Relaxed structures from a DFT study of B on Si's site at the C core of the basal 30° Shockley partial in SiC (P63mc)

They can include metastable forms and reference structures, such as a clean host or a free molecule. Learned potentials proposed many of the starting structures, and made any amorphous part.

The defect in the dipole's cell (BC448Si447, charge +1, net moment 2 μB), relaxed in r2SCAN:
896
Lattice="19.1785 -20.1684 -0.681 18.2296 20.1684 0.7312 0 0 12.3107" pbc="T T T"
C 20.711 -0.311 0.018
Si 17.138 0.309 0.033
Si 20.818 -2.2 0.14
C 15.387 -0.335 0.086
C 17.27 -17.958 0.187
Si 20.836 -17.332 0.191
C 20.886 -15.442 0.246
C 20.898 -5.353 0.247
Si 19.105 -4.73 0.236
C 19.054 -2.834 0.166
C 24.44 -2.797 0.193
Si 15.488 -2.221 0.204
Si 26.219 -2.156 0.215
C 15.552 -15.435 0.283
Si 19.114 -14.808 0.257
C 19.14 -12.913 0.29
C 24.499 -12.925 0.311
Si 15.586 -12.286 0.325
Si 20.925 -12.29 0.29
C 15.592 -10.403 0.328
C 20.932 -10.398 0.303
Si 17.369 -9.772 0.304
Si 22.713 -9.763 0.323
C 17.362 -7.879 0.289
C 22.706 -7.861 0.318
Si 15.582 -7.26 0.305
Si 20.918 -7.245 0.286
C 15.562 -5.375 0.28
Si 13.781 -4.753 0.321
Si 24.474 -4.7 0.281
C 13.738 -2.858 0.295
C 13.805 -12.903 0.365
C 10.257 -10.389 0.431
C 26.287 -10.404 0.381
Si 12.037 -9.772 0.38
Si 28.07 -9.773 0.446
C 12.034 -7.891 0.363
Si 10.255 -7.28 0.423
Si 26.285 -7.218 0.39
C 10.255 -5.409 0.429
C 26.281 -5.302 0.359
Si 10.297 -2.259 0.351
C 28.067 -7.858 0.473
Si 8.495 -4.762 0.5
Si 29.895 -4.707 0.537
C 8.52 -2.871 0.539
C 31.672 -5.352 0.591
C 29.935 -2.802 0.594
Si 8.701 0.274 0.594
C 3.225 -2.842 0.664
Si 5.005 -2.217 0.651
Si 31.753 -2.197 0.682
C 5.081 -0.324 0.748
C 31.87 -0.299 0.827
Si 3.33 0.314 0.774
Si 35.423 0.321 0.832
Si 30.147 0.358 0.891
C 3.425 2.204 0.869
Si 7.048 2.794 0.932
C 8.843 2.134 0.981
C 30.206 2.245 1.02
Si 33.744 2.847 0.957
C 7.086 4.689 0.99
Si 5.301 5.34 0.96
Si 7.11 7.859 1.036
Si 28.492 2.97 1.145
Si 10.694 5.281 1.108
Si 32.02 5.378 1.068
C 10.689 7.202 1.116
C 12.481 4.628 1.226
C 28.486 4.819 1.165
Si 26.707 5.425 1.245
C 26.708 7.298 1.235
Si 12.469 7.844 1.196
Si 28.487 7.909 1.175
C 12.463 9.748 1.209
Si 24.926 10.405 1.23
C 24.931 12.286 1.226
Si 12.473 12.918 1.243
C 24.993 2.259 1.324
Si 12.499 2.695 1.3
C 23.18 4.755 1.325
Si 16.073 5.345 1.32
Si 21.4 5.376 1.343
C 16.051 7.241 1.277
C 21.383 7.266 1.309
Si 17.826 7.874 1.301
Si 23.152 7.901 1.285
C 17.817 9.764 1.289
C 23.15 9.779 1.267
Si 14.247 10.384 1.256
Si 19.595 10.399 1.291
C 14.252 12.288 1.277
C 19.603 12.293 1.299
Si 17.827 12.913 1.306
Si 23.16 12.913 1.271
C 17.853 14.804 1.336
C 23.178 14.796 1.302
Si 16.082 15.436 1.334
Si 21.413 15.433 1.336
C 14.331 2.168 1.407
C 19.704 2.215 1.43
Si 17.912 2.835 1.426
Si 23.212 2.871 1.378
C 17.863 4.724 1.355
C 16.132 17.333 1.395
Si 17.925 17.963 1.413
C 23.351 -0.297 1.539
Si 19.804 0.32 1.54
Si 25.068 0.37 1.46
C 18.002 19.859 1.491
C 18.058 -0.324 1.578
Si 14.456 0.288 1.595
C 19.93 -17.959 1.716
Si 18.168 -17.328 1.735
C 16.395 -2.85 1.743
C 21.733 -2.822 1.702
Si 18.149 -2.212 1.693
Si 23.501 -2.185 1.697
C 18.215 -15.44 1.791
Si 16.448 -14.804 1.822
Si 21.792 -14.815 1.794
C 21.817 -12.916 1.827
Si 18.252 -12.29 1.834
Si 23.605 -12.294 1.848
C 18.26 -10.402 1.841
Si 20.039 -9.768 1.839
C 20.032 -7.872 1.827
Si 18.249 -7.254 1.821
C 18.227 -5.366 1.787
C 23.583 -5.334 1.822
Si 16.442 -4.743 1.802
Si 21.782 -4.72 1.78
C 27.201 -2.731 1.825
C 16.47 -12.913 1.855
Si 12.924 -12.273 1.915
C 12.927 -10.398 1.91
C 23.609 -10.396 1.868
Si 14.703 -9.772 1.87
Si 25.393 -9.763 1.911
C 14.696 -7.883 1.853
C 25.388 -7.849 1.919
Si 12.915 -7.267 1.891
Si 23.597 -7.233 1.862
C 12.898 -5.381 1.88
Si 27.189 -4.669 1.906
Si 12.851 -2.291 1.861
C 12.783 -0.457 1.935
Si 9.364 -9.77 1.978
C 9.364 -7.895 1.967
Si 7.593 -7.267 2.023
Si 28.966 -7.231 2.029
C 7.605 -5.389 2.045
C 28.975 -5.32 2.046
Si 11.115 -4.759 1.953
C 11.077 -2.836 1.968
Si 5.844 -4.743 2.106
Si 7.679 -2.245 2.118
Si 29.038 -2.177 2.129
Si 32.582 -4.726 2.153
C 5.886 -2.849 2.163
C 32.63 -2.826 2.219
Si 2.351 -2.208 2.213
C 7.841 -0.355 2.196
Si 34.433 -2.203 2.26
C 2.421 -0.313 2.29
Si 0.669 0.319 2.312
Si 6.034 0.292 2.275
C 29.227 -0.287 2.409
C 34.516 -0.307 2.358
Si 32.762 0.331 2.391
C 6.125 2.179 2.439
Si 4.344 2.821 2.425
Si 27.609 0.549 2.493
C 32.845 2.219 2.49
C 4.393 4.714 2.483
Si 9.775 2.725 2.608
Si 31.1 2.868 2.563
C 9.788 4.643 2.617
C 31.124 4.751 2.612
Si 7.998 5.309 2.553
C 8.006 7.221 2.58
Si 9.792 7.843 2.645
C 27.606 2.359 2.701
Si 29.371 5.421 2.695
C 13.369 7.211 2.745
C 29.375 7.294 2.704
C 9.787 9.751 2.673
Si 11.569 10.386 2.739
Si 25.833 2.929 2.836
C 25.825 4.794 2.803
Si 13.383 5.299 2.773
Si 24.048 5.403 2.849
C 18.72 7.254 2.847
C 24.042 7.284 2.823
Si 15.149 7.856 2.802
Si 20.491 7.886 2.845
Si 25.816 7.909 2.78
C 15.141 9.752 2.801
C 20.486 9.771 2.829
C 25.815 9.78 2.761
Si 16.923 10.39 2.825
Si 22.261 10.406 2.81
C 11.569 12.297 2.766
C 16.931 12.289 2.839
C 22.269 12.293 2.812
Si 15.152 12.912 2.826
Si 20.496 12.916 2.838
C 11.594 2.109 2.872
C 22.354 2.231 2.936
Si 15.229 2.811 2.938
C 15.185 4.701 2.855
C 20.526 4.736 2.894
Si 18.741 5.36 2.887
C 15.177 14.806 2.857
C 20.518 14.803 2.869
Si 18.751 15.435 2.885
C 18.797 17.33 2.942
C 26.046 -0.255 3.021
C 17.033 2.201 2.973
Si 20.571 2.849 2.955
C 15.415 -0.345 3.145
C 20.7 -0.312 3.099
Si 17.154 0.307 3.095
Si 22.442 0.337 3.057
C 19.052 -2.835 3.247
Si 20.814 -2.201 3.22
C 17.269 -17.957 3.264
Si 20.837 -17.333 3.267
C 20.887 -15.442 3.323
Si 19.114 -14.809 3.334
C 20.897 -5.354 3.326
Si 19.105 -4.731 3.315
C 24.446 -2.789 3.27
Si 15.5 -2.233 3.275
Si 26.231 -2.14 3.296
Si 11.772 0.247 3.333
C 15.552 -15.434 3.36
C 13.805 -12.903 3.443
C 19.14 -12.914 3.368
C 24.498 -12.923 3.388
Si 15.586 -12.287 3.402
Si 20.925 -12.29 3.368
C 15.593 -10.405 3.403
C 20.932 -10.398 3.38
Si 17.371 -9.774 3.382
Si 22.713 -9.765 3.401
C 12.034 -7.894 3.441
C 17.366 -7.883 3.365
C 22.706 -7.862 3.396
Si 15.587 -7.268 3.383
Si 20.918 -7.246 3.365
C 15.572 -5.387 3.357
C 26.281 -5.303 3.436
Si 13.792 -4.782 3.407
Si 24.477 -4.696 3.36
C 13.764 -2.907 3.378
C 10.256 -10.388 3.508
C 26.287 -10.404 3.459
Si 12.037 -9.773 3.456
Si 28.07 -9.773 3.523
C 28.067 -7.857 3.55
Si 10.254 -7.285 3.492
Si 26.284 -7.218 3.468
C 10.25 -5.416 3.501
Si 8.479 -4.786 3.589
Si 29.893 -4.703 3.619
Si 10.235 -2.319 3.612
C 31.67 -5.35 3.669
C 8.479 -2.913 3.651
C 3.224 -2.842 3.735
C 29.929 -2.797 3.681
Si 5.005 -2.218 3.718
Si 31.746 -2.191 3.764
C 5.086 -0.324 3.789
Si 3.332 0.313 3.83
Si 8.595 0.265 3.847
C 31.843 -0.293 3.914
Si 35.423 0.321 3.908
C 3.427 2.203 3.943
Si 30.098 0.365 3.998
Si 7.034 2.804 4.018
Si 33.742 2.848 4.034
Si 5.298 5.343 4.038
C 8.811 2.14 4.079
C 30.199 2.245 4.101
C 7.08 4.696 4.07
Si 32.02 5.378 4.146
Si 7.11 7.859 4.114
C 10.215 -0.511 4.189
Si 28.475 2.937 4.236
C 28.482 4.802 4.243
Si 10.695 5.293 4.186
C 10.688 7.208 4.193
C 12.497 4.676 4.313
Si 26.708 5.422 4.324
C 26.708 7.297 4.312
Si 12.471 7.842 4.27
Si 28.486 7.91 4.252
C 12.464 9.747 4.285
C 23.15 9.779 4.344
Si 14.247 10.385 4.333
Si 24.927 10.406 4.306
C 24.932 12.287 4.301
Si 12.472 12.919 4.32
Si 23.16 12.913 4.346
C 24.993 2.262 4.398
Si 12.532 2.785 4.402
C 17.861 4.722 4.432
C 23.18 4.755 4.403
Si 16.07 5.342 4.396
Si 21.4 5.376 4.421
C 16.049 7.239 4.353
C 21.383 7.266 4.386
Si 17.824 7.874 4.377
Si 23.151 7.901 4.363
C 17.816 9.763 4.367
Si 19.595 10.399 4.369
C 14.252 12.288 4.355
C 19.603 12.292 4.376
Si 17.828 12.913 4.383
C 17.853 14.804 4.414
C 23.178 14.796 4.373
Si 16.082 15.436 4.411
Si 21.413 15.433 4.411
Si 25.094 0.373 4.526
C 14.353 2.183 4.487
C 19.702 2.214 4.51
Si 17.91 2.833 4.504
Si 23.215 2.87 4.454
C 16.132 17.333 4.471
Si 17.924 17.963 4.49
C 23.357 -0.29 4.599
Si 19.797 0.32 4.622
C 18.001 19.859 4.569
C 18.046 -0.322 4.664
Si 14.538 0.291 4.668
C 19.932 -17.96 4.793
Si 18.169 -17.329 4.812
C 16.391 -2.847 4.827
C 21.733 -2.821 4.778
Si 18.147 -2.211 4.775
Si 23.501 -2.178 4.771
C 12.854 -0.379 4.785
C 18.215 -15.44 4.868
Si 16.447 -14.804 4.9
Si 21.788 -14.811 4.873
C 16.469 -12.912 4.933
C 21.816 -12.913 4.905
Si 18.252 -12.29 4.912
Si 23.605 -12.294 4.926
C 18.259 -10.402 4.92
C 23.609 -10.396 4.946
Si 14.708 -9.778 4.949
Si 20.039 -9.769 4.917
C 14.707 -7.896 4.931
C 20.031 -7.872 4.905
Si 18.248 -7.255 4.899
Si 23.597 -7.233 4.938
C 18.226 -5.366 4.866
C 23.582 -5.336 4.897
Si 16.44 -4.742 4.882
Si 21.782 -4.719 4.857
C 27.195 -2.734 4.903
Si 12.88 -2.274 4.905
Si 12.924 -12.272 4.992
C 12.928 -10.397 4.988
Si 25.393 -9.762 4.989
C 9.366 -7.89 5.046
C 25.388 -7.848 4.996
Si 12.931 -7.292 4.972
C 12.929 -5.429 4.962
Si 11.156 -4.841 5.028
Si 27.188 -4.666 4.984
C 11.171 -3.013 5.035
Si 9.366 -9.768 5.057
Si 7.59 -7.274 5.105
Si 28.966 -7.23 5.107
C 7.592 -5.402 5.129
C 28.973 -5.321 5.124
Si 5.831 -4.753 5.185
Si 32.583 -4.726 5.23
C 5.846 -2.867 5.244
Si 7.605 -2.249 5.202
Si 29.02 -2.153 5.216
C 32.633 -2.827 5.293
Si 2.357 -2.208 5.291
Si 34.434 -2.203 5.335
C 7.614 -0.356 5.299
C 2.438 -0.312 5.366
C 34.521 -0.307 5.43
Si 0.676 0.318 5.388
Si 5.928 0.305 5.367
C 29.153 -0.26 5.499
Si 32.77 0.332 5.461
C 6.099 2.19 5.52
Si 4.332 2.833 5.505
C 32.845 2.221 5.566
Si 31.099 2.868 5.637
C 4.386 4.722 5.561
Si 8 5.31 5.63
Si 9.795 2.741 5.678
C 9.794 4.653 5.694
C 31.125 4.753 5.689
C 8.006 7.222 5.658
Si 9.792 7.846 5.723
C 27.587 2.373 5.779
Si 29.372 5.424 5.765
C 13.372 7.224 5.827
C 29.375 7.297 5.779
C 9.787 9.754 5.751
C 25.816 9.782 5.838
Si 11.57 10.387 5.816
C 11.569 12.298 5.844
C 10.242 -0.519 5.915
C 11.634 2.15 5.938
Si 25.832 2.934 5.907
C 15.187 4.709 5.939
C 25.82 4.8 5.881
Si 13.39 5.321 5.864
Si 24.047 5.405 5.926
C 18.72 7.254 5.924
C 24.041 7.287 5.9
Si 15.151 7.861 5.88
Si 20.491 7.886 5.923
Si 25.815 7.91 5.857
C 15.143 9.756 5.878
C 20.486 9.771 5.906
Si 16.924 10.392 5.903
Si 22.262 10.406 5.888
C 16.931 12.289 5.917
C 22.27 12.294 5.889
Si 15.153 12.912 5.903
Si 20.497 12.917 5.916
C 15.178 14.806 5.934
C 20.52 14.804 5.946
C 22.358 2.23 6.014
Si 15.232 2.82 6.023
Si 20.573 2.848 6.033
C 20.526 4.736 5.971
Si 18.742 5.36 5.964
Si 18.752 15.436 5.962
C 18.799 17.331 6.019
C 25.947 -0.285 6.062
Si 22.451 0.337 6.127
Si 27.587 0.555 6.139
C 17.034 2.204 6.056
C 20.706 -0.312 6.177
Si 11.864 0.265 6.216
Si 17.146 0.31 6.193
C 17.268 -17.958 6.341
Si 20.834 -17.332 6.346
C 19.053 -2.834 6.325
C 24.431 -2.801 6.347
Si 20.816 -2.201 6.298
C 15.399 -0.332 6.251
C 15.551 -15.435 6.438
C 20.885 -15.442 6.401
Si 19.113 -14.808 6.413
C 19.14 -12.913 6.446
Si 20.925 -12.29 6.446
C 17.363 -7.88 6.445
Si 20.918 -7.245 6.443
C 15.565 -5.377 6.438
C 20.897 -5.353 6.403
Si 19.105 -4.73 6.393
Si 24.472 -4.7 6.437
Si 15.494 -2.221 6.362
Si 26.206 -2.143 6.361
C 13.804 -12.903 6.521
C 24.5 -12.926 6.466
Si 15.585 -12.287 6.481
C 15.592 -10.404 6.484
C 20.932 -10.398 6.459
C 26.287 -10.403 6.536
Si 12.037 -9.773 6.537
Si 17.37 -9.772 6.46
Si 22.713 -9.764 6.478
C 12.034 -7.893 6.522
C 22.706 -7.861 6.474
Si 15.584 -7.261 6.461
Si 26.284 -7.216 6.546
C 26.28 -5.301 6.515
Si 13.784 -4.759 6.482
C 13.747 -2.867 6.454
Si 10.251 -2.32 6.505
C 10.257 -10.39 6.587
Si 28.07 -9.771 6.601
C 28.067 -7.856 6.627
Si 10.254 -7.284 6.58
C 10.251 -5.414 6.586
C 31.673 -5.351 6.746
Si 8.48 -4.783 6.656
Si 29.896 -4.703 6.693
C 8.488 -2.905 6.696
C 29.938 -2.801 6.75
C 3.221 -2.843 6.82
Si 5 -2.22 6.806
Si 31.754 -2.194 6.837
Si 8.664 0.249 6.751
C 5.072 -0.326 6.903
Si 3.325 0.313 6.93
C 31.877 -0.297 6.981
Si 35.421 0.321 6.985
C 3.423 2.204 7.024
Si 30.145 0.347 7.054
C 8.843 2.117 7.136
Si 7.046 2.789 7.087
Si 33.742 2.847 7.111
C 7.087 4.687 7.145
Si 5.301 5.339 7.115
C 30.201 2.243 7.175
Si 32.019 5.378 7.223
Si 7.11 7.86 7.191
Si 28.482 2.976 7.297
C 28.489 4.828 7.319
Si 10.695 5.298 7.267
C 10.688 7.212 7.271
Si 28.486 7.908 7.33
C 12.495 4.686 7.398
Si 26.708 5.426 7.399
C 16.051 7.245 7.431
C 26.707 7.3 7.39
Si 12.471 7.85 7.351
Si 23.151 7.9 7.441
C 12.464 9.751 7.364
C 17.818 9.765 7.444
C 23.149 9.779 7.422
Si 14.248 10.387 7.411
Si 19.596 10.4 7.446
Si 24.926 10.403 7.386
C 14.253 12.289 7.432
C 24.93 12.284 7.382
Si 12.473 12.919 7.398
Si 23.16 12.912 7.427
C 24.998 2.254 7.478
Si 12.522 2.791 7.487
Si 23.219 2.868 7.533
C 17.864 4.725 7.511
C 23.181 4.754 7.481
Si 16.074 5.349 7.475
Si 21.4 5.375 7.499
C 21.383 7.265 7.464
Si 17.826 7.875 7.455
C 19.604 12.293 7.454
Si 17.828 12.914 7.461
C 17.853 14.805 7.491
C 23.176 14.794 7.458
Si 16.082 15.436 7.489
Si 21.412 15.432 7.492
C 16.132 17.333 7.548
Si 25.07 0.356 7.607
C 14.338 2.191 7.571
C 19.705 2.215 7.588
Si 17.914 2.837 7.582
Si 17.924 17.963 7.568
C 18.001 19.859 7.645
C 18.055 -0.321 7.743
C 23.345 -0.297 7.694
Si 19.803 0.321 7.701
Si 14.454 0.301 7.761
C 19.93 -17.959 7.871
Si 18.168 -17.329 7.89
C 18.214 -15.44 7.946
Si 21.791 -14.814 7.949
C 18.225 -5.363 7.944
Si 21.781 -4.719 7.936
C 16.391 -2.842 7.905
C 21.731 -2.823 7.858
Si 18.148 -2.209 7.853
Si 23.499 -2.184 7.852
C 12.671 -0.352 7.852
Si 16.447 -14.804 7.977
C 16.47 -12.913 8.011
C 21.817 -12.915 7.982
Si 18.252 -12.289 7.99
Si 23.605 -12.294 8.003
C 18.259 -10.401 7.997
C 23.609 -10.396 8.023
Si 14.703 -9.77 8.026
Si 20.038 -9.768 7.995
C 14.695 -7.88 8.009
C 20.03 -7.871 7.983
Si 12.915 -7.262 8.049
Si 18.247 -7.252 7.977
Si 23.597 -7.233 8.017
C 12.897 -5.374 8.038
C 23.582 -5.335 7.978
Si 16.44 -4.736 7.96
C 27.206 -2.721 7.975
Si 12.831 -2.233 7.981
Si 12.924 -12.273 8.071
C 12.927 -10.397 8.066
Si 9.364 -9.771 8.135
Si 25.393 -9.762 8.066
C 9.363 -7.896 8.125
C 25.388 -7.848 8.074
Si 11.116 -4.756 8.108
Si 27.191 -4.66 8.059
C 11.071 -2.832 8.116
Si 7.591 -7.272 8.182
Si 28.966 -7.229 8.184
C 7.6 -5.397 8.206
C 28.976 -5.319 8.201
Si 5.84 -4.747 8.263
Si 32.583 -4.726 8.308
C 5.878 -2.854 8.32
Si 7.666 -2.255 8.275
Si 29.051 -2.165 8.29
C 32.632 -2.826 8.374
Si 2.351 -2.208 8.37
Si 34.434 -2.203 8.415
C 7.823 -0.364 8.351
C 2.421 -0.313 8.447
Si 6.024 0.29 8.431
C 34.521 -0.307 8.513
Si 0.668 0.319 8.468
Si 32.768 0.33 8.546
Si 27.638 0.551 8.51
C 29.274 -0.293 8.597
C 6.121 2.177 8.593
C 32.846 2.219 8.645
Si 4.341 2.821 8.58
C 4.392 4.715 8.638
Si 31.099 2.866 8.714
Si 7.997 5.311 8.707
C 8.006 7.223 8.735
Si 9.775 2.732 8.759
C 9.787 4.649 8.769
C 31.125 4.751 8.768
Si 29.372 5.422 8.849
Si 9.791 7.848 8.801
C 9.786 9.755 8.829
C 27.621 2.369 8.863
Si 13.392 5.329 8.941
C 13.374 7.23 8.906
C 29.375 7.296 8.861
Si 25.816 7.908 8.935
C 25.815 9.78 8.917
Si 11.569 10.388 8.894
C 11.57 12.298 8.922
C 11.601 2.144 9.017
Si 25.851 2.925 8.983
C 15.189 4.715 9.014
C 20.526 4.736 9.05
C 25.827 4.793 8.957
Si 18.742 5.361 9.043
Si 24.051 5.401 9.002
C 18.72 7.255 9.002
C 24.043 7.284 8.978
Si 15.153 7.864 8.959
Si 20.492 7.886 9
C 15.144 9.757 8.956
C 20.486 9.771 8.984
Si 16.925 10.393 8.981
Si 22.262 10.405 8.966
C 16.932 12.29 8.995
C 22.269 12.293 8.968
Si 15.153 12.912 8.981
Si 20.496 12.916 8.994
C 15.178 14.807 9.012
C 20.518 14.803 9.025
Si 18.751 15.436 9.041
C 17.034 2.207 9.13
C 22.358 2.23 9.093
Si 15.236 2.827 9.099
Si 20.573 2.849 9.112
C 18.796 17.33 9.097
C 26.063 -0.246 9.167
Si 22.449 0.337 9.213
C 15.381 -0.325 9.311
C 20.705 -0.311 9.26
Si 17.136 0.312 9.257
C 17.269 -17.958 9.419
Si 20.836 -17.333 9.422
C 19.052 -2.833 9.404
C 24.45 -2.788 9.423
Si 15.484 -2.213 9.432
Si 20.815 -2.2 9.377
Si 26.235 -2.125 9.441
Si 11.795 0.274 9.417
C 15.552 -15.435 9.515
C 20.886 -15.442 9.478
Si 19.114 -14.809 9.49
C 19.14 -12.914 9.523
C 24.498 -12.922 9.544
Si 20.925 -12.29 9.523
C 20.931 -10.398 9.536
Si 17.369 -9.77 9.537
C 17.361 -7.877 9.521
Si 15.581 -7.256 9.538
Si 20.918 -7.245 9.521
C 15.559 -5.37 9.512
C 20.897 -5.353 9.482
Si 19.104 -4.729 9.471
Si 24.479 -4.693 9.513
C 13.732 -2.841 9.523
C 13.806 -12.903 9.598
Si 15.586 -12.286 9.557
C 15.592 -10.403 9.558
C 26.287 -10.403 9.614
Si 12.037 -9.771 9.612
Si 22.713 -9.764 9.556
C 12.034 -7.89 9.597
C 22.705 -7.862 9.552
Si 10.254 -7.28 9.649
Si 26.285 -7.216 9.622
C 26.283 -5.3 9.59
Si 13.779 -4.741 9.559
C 10.257 -10.388 9.665
Si 28.071 -9.772 9.679
C 28.067 -7.857 9.705
C 10.251 -5.409 9.658
Si 8.48 -4.782 9.745
C 31.673 -5.353 9.824
Si 29.895 -4.707 9.774
C 8.48 -2.907 9.804
C 29.937 -2.806 9.838
Si 10.236 -2.31 9.759
C 3.224 -2.842 9.893
Si 5.006 -2.219 9.877
Si 31.752 -2.192 9.92
C 5.09 -0.324 9.95
Si 3.333 0.313 9.989
Si 8.593 0.272 9.992
C 31.866 -0.296 10.077
Si 35.425 0.321 10.065
Si 30.123 0.356 10.134
C 3.427 2.203 10.099
C 8.803 2.145 10.225
Si 7.03 2.806 10.169
Si 33.743 2.847 10.188
C 7.078 4.698 10.223
Si 5.297 5.344 10.193
C 10.228 -0.486 10.27
C 30.21 2.24 10.259
Si 10.695 5.297 10.34
Si 32.021 5.378 10.3
C 10.688 7.211 10.347
Si 7.11 7.859 10.269
Si 28.488 2.936 10.375
C 28.485 4.802 10.403
Si 12.471 7.847 10.431
Si 28.486 7.91 10.409
C 12.464 9.75 10.443
Si 12.53 2.8 10.549
C 12.497 4.689 10.467
Si 26.711 5.42 10.476
C 16.05 7.243 10.511
C 21.384 7.266 10.542
C 26.709 7.296 10.468
Si 17.825 7.875 10.534
Si 23.152 7.9 10.518
C 17.817 9.764 10.522
C 23.15 9.779 10.5
Si 14.248 10.386 10.489
Si 19.596 10.4 10.524
Si 24.927 10.405 10.464
C 14.253 12.288 10.51
C 19.604 12.293 10.532
C 24.931 12.287 10.46
Si 12.473 12.918 10.476
Si 17.828 12.914 10.539
Si 23.16 12.913 10.503
C 23.178 14.796 10.532
C 14.352 2.208 10.641
C 25.002 2.265 10.553
Si 23.22 2.871 10.608
C 17.862 4.724 10.589
C 23.182 4.755 10.558
Si 16.072 5.347 10.555
Si 21.401 5.376 10.576
C 17.853 14.804 10.57
Si 16.083 15.436 10.567
Si 21.413 15.433 10.568
C 16.133 17.332 10.627
Si 17.925 17.963 10.647
Si 25.117 0.382 10.665
C 19.702 2.215 10.665
Si 17.91 2.835 10.661
C 18.003 19.858 10.726
C 18.04 -0.32 10.817
C 23.379 -0.289 10.764
Si 14.49 0.322 10.841
Si 19.795 0.321 10.777
C 19.933 -17.96 10.949
C 21.739 -2.819 10.933
Si 18.141 -2.209 10.929
Si 23.509 -2.179 10.925
Si 18.169 -17.33 10.968
C 18.215 -15.44 11.024
Si 21.789 -14.811 11.028
C 18.222 -5.363 11.021
Si 16.436 -4.736 11.035
Si 21.784 -4.718 11.012
C 16.383 -2.842 10.978
C 12.772 -0.29 10.973
Si 16.448 -14.804 11.055
C 16.47 -12.912 11.088
C 21.816 -12.913 11.06
Si 12.925 -12.272 11.148
Si 18.252 -12.289 11.067
Si 23.605 -12.294 11.082
C 12.928 -10.396 11.143
C 18.259 -10.401 11.074
C 23.609 -10.396 11.101
Si 14.707 -9.775 11.103
Si 20.038 -9.768 11.072
Si 25.393 -9.762 11.144
C 14.705 -7.891 11.086
C 20.029 -7.871 11.061
Si 12.93 -7.281 11.124
Si 18.245 -7.252 11.054
Si 23.598 -7.232 11.093
C 12.926 -5.413 11.112
C 23.584 -5.334 11.052
Si 27.189 -4.667 11.137
C 27.198 -2.732 11.058
Si 12.851 -2.208 11.075
Si 9.366 -9.766 11.212
C 9.366 -7.887 11.202
C 25.388 -7.848 11.151
Si 11.156 -4.824 11.185
C 11.167 -2.991 11.189
Si 7.591 -7.268 11.262
Si 28.966 -7.232 11.262
C 7.598 -5.393 11.288
C 28.974 -5.323 11.279
Si 5.835 -4.749 11.342
Si 32.584 -4.728 11.386
C 5.855 -2.863 11.402
Si 2.358 -2.208 11.447
Si 7.617 -2.239 11.36
Si 29.025 -2.167 11.364
C 32.635 -2.829 11.452
Si 34.436 -2.204 11.493
C 2.44 -0.312 11.523
C 7.638 -0.349 11.459
Si 0.677 0.318 11.545
Si 5.943 0.306 11.526
C 29.169 -0.268 11.641
C 34.526 -0.308 11.591
Si 32.778 0.331 11.617
C 6.102 2.192 11.675
C 32.85 2.22 11.723
Si 4.334 2.832 11.661
C 4.386 4.722 11.717
Si 9.788 2.737 11.818
Si 31.106 2.869 11.789
C 9.793 4.65 11.844
C 31.127 4.752 11.845
Si 7.999 5.31 11.784
C 8.006 7.222 11.812
B 11.659 0.434 11.892
C 27.595 2.36 11.939
Si 29.374 5.423 11.92
C 29.376 7.295 11.937
Si 9.792 7.844 11.879
C 9.787 9.752 11.907
C 11.605 2.061 12.018
C 25.824 4.796 12.037
Si 13.385 5.311 12.023
C 13.37 7.219 11.986
Si 15.15 7.859 12.038
Si 25.817 7.909 12.012
C 15.142 9.754 12.034
C 25.817 9.782 11.994
Si 11.569 10.387 11.973
Si 22.262 10.406 12.043
C 11.569 12.297 12
C 22.27 12.294 12.046
C 10.342 -0.422 12.086
Si 25.83 2.934 12.065
C 15.186 4.71 12.097
C 20.527 4.736 12.127
Si 18.743 5.361 12.12
Si 24.048 5.404 12.081
C 18.721 7.254 12.08
C 24.043 7.285 12.056
Si 20.492 7.886 12.078
C 20.486 9.772 12.062
Si 16.924 10.391 12.059
C 16.931 12.289 12.072
Si 15.153 12.911 12.059
Si 20.497 12.917 12.072
C 15.179 14.805 12.09
C 20.52 14.804 12.103
Si 18.752 15.436 12.118
Si 27.615 0.551 12.155
C 17.03 2.204 12.211
C 22.359 2.231 12.168
Si 15.229 2.822 12.179
Si 20.573 2.849 12.188
C 18.8 17.331 12.175
C 25.991 -0.277 12.255
Si 22.457 0.338 12.281
